Relaxed structures from a DFT study of the aqueous equilibrium [Sc(H2O)7]³⁺ + HPO4²⁻ ⇌ [Sc(HPO4)(H2O)5]⁺ + 2 H2O; ligand, in any protonation state: phosphate

They can include metastable forms and fragments. Learned potentials proposed many of the starting structures.

A dissolved species (13 H, 10 O, 1 P and 1 Sc atoms, charge +1, singlet), relaxed in B3LYP-D4 in a continuum of water:
25
pbc="F F F"
Sc 0.09 -0.474 0.041
O -0.77 1.006 -1.029
P -1.154 2.473 -0.653
O 0.107 3.236 -0.296
O -2.252 2.461 0.388
O -1.821 3.118 -1.975
O -1.022 -2.377 0.191
O 2.059 -1.434 -0.345
O 0.746 -1.233 2.082
O 1.356 1.169 0.725
O 0.092 -1.223 -2.071
O -1.531 0.122 1.398
H -1.183 3.284 -2.689
H -0.728 -3.163 -0.298
H -1.319 -2.689 1.062
H 2.767 -1.364 0.314
H 2.48 -1.329 -1.214
H 1.383 -0.679 2.564
H 1.09 -2.139 2.136
H 2.322 1.119 0.676
H 1.06 2.063 0.363
H -0.636 -0.879 -2.613
H 0.179 -2.165 -2.289
H -1.929 1.017 1.176
H -1.388 0.082 2.355

A dissolved species (11 H, 9 O, 1 P and 1 Sc atoms, charge +1, singlet), relaxed in B3LYP-D4 in a continuum of water:
22
pbc="F F F"
Sc 0.155 0.139 0.121
O 0.845 -1.023 -1.513
P 0.135 -0.195 -2.62
O -0.533 0.895 -1.739
O -1.034 -1.109 -3.258
O 0.968 0.265 -3.763
O -1.623 1.388 0.591
O 0.227 0.442 2.35
O 1.514 1.838 0.092
O 1.889 -1.023 0.873
O -1.232 -1.512 0.461
H -1.647 -1.471 -2.596
H -2.186 1.249 1.37
H -2.218 1.527 -0.164
H -0.274 1.144 2.794
H 0.199 -0.326 2.944
H 1.313 2.626 -0.439
H 1.986 2.141 0.884
H 2.203 -1.743 0.304
H 2.07 -1.279 1.791
H -0.956 -2.423 0.27
H -1.802 -1.55 1.247

A dissolved species (13 H, 10 O, 1 P and 1 Sc atoms, charge +1, singlet), relaxed in B3LYP-D4 in a continuum of water:
25
pbc="F F F"
Sc 0.206 0.068 -0.46
O 0.386 0.902 1.468
P 0.32 0.321 2.876
O 1.023 -1.096 2.853
O 0.822 1.147 4.002
O -1.268 0.025 3.033
O -0.902 -1.402 -1.838
O -0.825 1.571 -1.748
O 1.506 -0.369 -2.268
O -1.884 -0.014 0.348
O 0.929 -1.589 0.37
O 1.822 1.624 -0.547
H -0.382 1.926 -2.535
H 0.992 -2.46 -0.045
H -1.246 -2.205 -1.415
H 1.066 -0.941 -2.916
H -2.508 -0.667 -0.005
H 2.003 2.169 -1.329
H 1.027 -1.463 1.886
H -1.635 -1.05 -2.369
H 1.781 2.226 0.213
H -1.754 1.438 -1.995
H -1.934 -0.073 1.326
H -1.537 -0.389 3.871
H 1.989 0.301 -2.776

A dissolved species (15 H, 11 O, 1 P and 1 Sc atoms, charge +1, singlet), relaxed in B3LYP-D4 in a continuum of water:
28
pbc="F F F"
Sc 0.13 -0.511 0
O 1.034 1.005 1.035
P 1.07 2.54 0.814
O 1.036 2.838 -0.683
O 2.135 3.238 1.603
O -0.407 2.934 1.423
O -1.505 -2.072 0.092
O 0.254 -1.373 2.121
O 1.616 -2.174 -0.001
O -0.089 -1.486 -2.111
O -0.757 1.029 -1.387
O -1.609 0.44 1.21
O 1.886 0.177 -1.335
H 1.376 -3.038 0.372
H -0.384 -0.914 2.693
H -0.196 1.854 -1.27
H 1.778 -0.096 -2.261
H -2.506 0.366 0.848
H -0.244 -2.441 -2.18
H -2.117 -2.159 -0.657
H 0.08 -2.319 2.252
H 2.09 -2.36 -0.828
H -0.68 3.849 1.246
H 1.912 1.157 -1.341
H -1.669 1.297 -1.196
H -2.053 -2.117 0.893
H -0.75 -1.063 -2.681
H -1.434 1.399 1.33

A dissolved species with 12 outer waters (35 H, 21 O, 1 P and 1 Sc atoms, charge +1, singlet), relaxed in B3LYP-D4 in a continuum of water:
58
pbc="F F F"
Sc -0.312 0.199 -0.216
O 0.098 -0.905 -2.018
P -0.306 0.199 -3.023
O -0.885 1.258 -2.048
O -1.464 -0.366 -3.955
O 0.805 0.694 -3.906
O -2.277 1.04 0.418
O -0.252 0.1 1.968
O 0.78 2.082 0.034
O 1.698 -0.603 0.072
O -1.443 -1.689 0.096
H -2.182 -0.798 -3.4
H -2.742 0.463 1.067
H -2.914 1.221 -0.32
H -0.17 0.871 2.58
H 0.142 -0.697 2.395
H 1.273 2.325 -0.798
H 1.443 2.098 0.782
H 2.012 -1.345 -0.492
H 2.233 -0.591 0.902
H -0.847 -2.474 0.198
H -2.05 -1.666 0.87
O -1.294 3.55 1.289
H -0.503 3.335 0.753
H -1.867 2.781 1.089
O 2.062 2.605 -2.294
H 3.003 2.381 -2.232
H 1.685 1.95 -2.928
O 2.093 -2.612 -1.789
H 1.26 -2.13 -2.027
H 2.742 -2.169 -2.375
O 2.416 2.14 2.165
H 1.68 2.3 2.793
H 2.677 1.208 2.327
O -0.056 2.386 3.428
H -0.578 2.932 2.787
H -0.452 2.524 4.302
O 3.009 -0.596 2.454
H 3.888 -0.999 2.504
H 2.372 -1.268 2.794
O -3.248 -1.346 -2.209
H -3.62 -0.464 -2.008
H -2.668 -1.549 -1.446
O 0.464 -3.607 0.455
H 0.263 -4.556 0.446
H 1.147 -3.474 -0.23
O 0.868 -2.231 2.849
H 0.556 -2.74 3.612
H 0.757 -2.814 2.061
O 3.213 -0.738 -3.64
H 3.835 -0.112 -3.239
H 2.373 -0.229 -3.732
O -3.572 1.462 -1.884
H -4.042 2.279 -2.108
H -2.635 1.574 -2.176
O -3.259 -0.971 2.032
H -4.184 -1.261 2.001
H -3.023 -0.958 2.973

A dissolved species with 12 outer waters (37 H, 22 O, 1 P and 1 Sc atoms, charge +1, singlet), relaxed in B3LYP-D4 in a continuum of water:
61
pbc="F F F"
Sc 0.101 -0.596 -0.546
O -0.486 1.256 -1.209
P -0.703 2.612 -0.494
O 0.545 3.027 0.269
O -1.961 2.508 0.374
O -0.92 3.708 -1.63
O -1.155 -2.422 -0.577
O 1.744 -1.875 -1.386
O 0.846 -1.57 1.382
O 1.831 0.669 -0.091
O -0.408 -0.853 -2.728
O -1.425 -0.118 0.919
H -1.44 3.406 -2.438
H -0.866 -3.102 -1.227
H -1.284 -2.872 0.294
H 2.458 -2.135 -0.755
H 2.167 -1.412 -2.153
H 1.04 -0.928 2.104
H 1.69 -2.066 1.259
H 2.568 0.436 0.521
H 1.555 1.602 0.097
H -1.285 -0.43 -2.941
H -0.45 -1.772 -3.052
H -1.768 0.804 0.828
H -1.376 -0.284 1.9
O -3.982 1.196 -0.932
H -4.222 0.478 -0.327
H -3.287 1.712 -0.448
O -2.769 0.341 -3.19
H -3.244 0.57 -2.344
H -3.412 -0.134 -3.739
O 0.951 2.795 2.88
H 0.816 2.915 1.896
H 1.55 3.502 3.16
O -1.156 -3.386 1.971
H -0.412 -2.743 2.005
H -1.851 -2.995 2.523
O 2.263 -0.339 -3.557
H 2.505 -0.762 -4.394
H 1.284 -0.314 -3.557
O -1.359 -0.134 3.585
H -0.39 -0.121 3.699
H -1.602 0.824 3.538
O -1.823 2.571 3.147
H -1.945 2.59 2.168
H -0.871 2.784 3.247
O 3.753 -0.02 1.729
H 3.11 0.082 2.471
H 4.5 0.566 1.924
O 3.334 -2.482 0.704
H 3.743 -1.681 1.107
H 3.875 -3.245 0.955
O 1.575 0.228 3.383
H 1.382 1.198 3.257
H 1.775 0.105 4.324
O -2.223 2.955 -3.796
H -2.415 1.991 -3.692
H -1.635 3.019 -4.564
O 0.052 -3.698 -2.65
H 0.221 -4.613 -2.92
H 0.89 -3.351 -2.281

A dissolved species with 12 outer waters (39 H, 23 O, 1 P and 1 Sc atoms, charge +1, singlet), relaxed in B3LYP-D4 in a continuum of water:
64
pbc="F F F"
Sc -0.408 -0.711 -0.503
O 0.161 0.117 1.384
P 1.231 -0.29 2.433
O 2.624 0.036 1.917
O 1.041 -1.739 2.853
O 0.942 0.579 3.756
O -2.121 0.582 0.017
O 0.649 1.186 -1.208
O 1.783 -1.193 -0.438
O -2.513 -1.886 -0.882
O -0.574 -2.435 0.893
O 0.093 -2.359 -1.958
O -1.218 -0.112 -2.667
H 1.193 1.551 3.681
H -2.513 1.164 -0.674
H -2.277 1.013 0.893
H 0.102 1.999 -1.316
H 1.431 1.485 -0.665
H 2.328 -0.734 0.236
H 2.312 -1.245 -1.276
H -2.657 -2.21 -1.794
H -3.195 -1.214 -0.73
H -0.008 -2.293 1.702
H -0.256 -3.276 0.5
H 0.465 -3.162 -1.525
H -0.598 -2.658 -2.582
H -1.778 0.698 -2.653
H -0.458 0.1 -3.251
O 0.947 -4.393 -0.333
H 1.619 -4.225 0.379
H 0.828 -5.352 -0.385
O -0.316 2.887 1.434
H -1.205 2.796 1.841
H -0.063 1.941 1.297
O -2.178 -2.514 -3.559
H -2.552 -2.792 -4.408
H -2.001 -1.551 -3.619
O -0.708 3.593 -1.139
H -0.209 4.38 -1.403
H -0.585 3.489 -0.158
O 3.19 -1.251 -2.753
H 3.136 -2.122 -3.174
H 2.585 -0.673 -3.275
O 1.503 3.144 3.429
H 1.193 3.706 4.155
H 0.825 3.236 2.712
O -2.671 1.838 2.375
H -3.584 2.132 2.506
H -2.406 1.358 3.204
O -1.73 0.491 4.525
H -1.836 0.942 5.376
H -0.763 0.518 4.337
O 2.758 2.056 0.198
H 2.755 1.361 0.914
H 2.514 2.88 0.645
O 1.301 0.489 -3.751
H 1.497 1.21 -4.368
H 1.231 0.904 -2.857
O -2.72 2.111 -2.139
H -2.104 2.84 -1.887
H -3.534 2.516 -2.47
O 2.615 -3.654 1.69
H 2.797 -4.328 2.361
H 2.088 -2.956 2.158
